Relaxed crystal structures

LiLa2MnO6 (P-1), relaxed in r2SCAN:
{"group": "P-1", "cell": {"a": 5.317, "b": 5.47, "c": 9.325, "alpha": 90.04, "beta": 105.38, "gamma": 118.86}, "sites": [["Li", "1a", 0, 0, 0], ["Li", "1g", 0, 0.5, 0.5], ["La", "2i", 0.2347, 0.1118, 0.3651], ["La", "2i", 0.2657, 0.6382, 0.888], ["Mn", "2i", 0.4979, 0.7384, 0.2599], ["O", "2i", 0.1835, 0.6286, 0.3332], ["O", "2i", 0.2357, 0.1403, 0.8499], ["O", "2i", 0.2599, 0.3993, 0.1206], ["O", "2i", 0.2637, 0.9189, 0.608], ["O", "2i", 0.308, 0.9118, 0.123], ["O", "2i", 0.325, 0.4185, 0.6135]]}

KTlMnO4 (P-3m1), relaxed in r2SCAN:
{"group": "P-3m1", "cell": {"a": 5.853, "c": 8.061}, "sites": [["K", "1a", 0, 0, 0], ["K", "1b", 0, 0, 0.5], ["Tl", "2d", "1/3", "2/3", 0.8142], ["Mn", "2d", "1/3", "2/3", 0.3113], ["O", "2d", "1/3", "2/3", 0.5138], ["O", "6i", 0.1819, 0.8181, 0.2393]]}

Rb3Mn2O8 (R-3m), relaxed in r2SCAN:
{"group": "R-3m", "cell": {"a": 5.91, "c": 22.115}, "sites": [["Rb", "3a", 0, 0, 0], ["Rb", "6c", 0, 0, 0.2048], ["Mn", "6c", 0, 0, 0.4087], ["O", "6c", 0, 0, 0.3359], ["O", "18h", 0.1488, 0.8512, 0.5666]]}

NaTlMnO4 (P-3m1), relaxed in r2SCAN:
{"group": "P-3m1", "cell": {"a": 5.641, "c": 7.523}, "sites": [["Na", "1a", 0, 0, 0], ["Na", "1b", 0, 0, 0.5], ["Tl", "2d", "1/3", "2/3", 0.845], ["Mn", "2d", "1/3", "2/3", 0.3085], ["O", "2d", "1/3", "2/3", 0.5237], ["O", "6i", 0.1756, 0.8244, 0.2301]]}

Ag3Mn2O8 (C2/m), relaxed in r2SCAN:
{"group": "C2/m", "cell": {"a": 10.184, "b": 5.517, "c": 7.687, "beta": 129.42}, "sites": [["Ag", "2a", 0, 0, 0], ["Ag", "4i", 0.1696, 0, 0.5687], ["Mn", "4i", 0.4201, 0, 0.1879], ["O", "4i", 0.2812, 0, 0.916], ["O", "4i", 0.3187, 0, 0.2851], ["O", "8j", 0.0421, 0.2579, 0.268]]}

Cs3Mn2O8 (R-3m), relaxed in r2SCAN:
{"group": "R-3m", "cell": {"a": 6.174, "c": 23.245}, "sites": [["Cs", "3a", 0, 0, 0], ["Cs", "6c", 0, 0, 0.2061], ["Mn", "6c", 0, 0, 0.4094], ["O", "6c", 0, 0, 0.3401], ["O", "18h", 0.1427, 0.8573, 0.5672]]}
